Crystal record: Sn3As2P (C2/m)

This crystal was built from SiP (C2/m; itself a constructed crystal) by replacing Si by Sn, then replacing 66.7% of the P by As in an ordered pattern.

r2SCAN+rVV10: meta-GGA DFT (our DFT code), gave the structure
HSE06: hybrid DFT (our DFT code), at the r2SCAN+rVV10 geometry
rVV10: plane-wave DFT (our DFT code), relaxed for itself
SCAN+rVV10: meta-GGA DFT (VASP), relaxed for itself

Computing times, on virtual CPUs of a shared AMD EPYC server
Method | k-points | One run
r2SCAN+rVV10 (our DFT code) | 6×6×3 | 53 s on 2 CPUs
rVV10 (our DFT code) | 6×6×3 | 63 s on 1 CPU
r2SCAN+SOC (our DFT code) | 6×6×3 | 72 s on 4 CPUs
SCAN+rVV10 (VASP) | 6×6×3 | not given
HISS (our DFT code) | 4×4×2 | 75 s on 2 CPUs
HSE06 (our DFT code) | 4×4×2 | 68 s on 2 CPUs
One run is the wall time to compute the 12-atom cell from scratch, at fixed geometry with those k-points, plus any analysis of its bands, orbitals and charges, which differs between methods.

The formation energy's elemental references include orthorhombic P. SCAN+rVV10 is the meta-GGA SCAN with nonlocal correlation for dispersion forces. SCAN+rVV10 typically makes a semiconductor's gap 0.8 eV too narrow.

The crystal is monoclinic, C2/m (No. 12), with a = 16.362 Å, b = 4.027 Å, c = 10.004 Å, β = 98.6°. Its sites are Sn 4i (0.0735, 0, 0.0956), 4i (0.2427, 0, 0.7182), 4i (0.3746, 0, 0.5632); As 4i (0.0291, 0, 0.3422), 4i (0.6681, 0, 0.0392); P 4i (0.3555, 0, 0.3059).

At 0 K, r2SCAN+rVV10 finds no imaginary vibration at the zone centre.

Property | Method and value
Band gap (eV) | r2SCAN+rVV10 gives 0.32, HSE06 gives 0.60, rVV10 gives 0.00, SCAN+rVV10 gives 0.22
Formation energy (eV/atom) | r2SCAN+rVV10 gives −0.049, rVV10 gives −0.022, SCAN+rVV10 gives 0.004
Volume per atom (Å³) | r2SCAN+rVV10 gives 27.15, rVV10 gives 28.50, SCAN+rVV10 gives 27.22
Bulk modulus (GPa) | rVV10 gives 33
Harmonic-mean electron mass (m_e) | r2SCAN+rVV10 gives 0.090
Harmonic-mean hole mass (m_e) | r2SCAN+rVV10 gives 0.18
Shear modulus (GPa) | rVV10 gives 20

In r2SCAN+rVV10 the valence edge is mainly Sn p, P p and As p.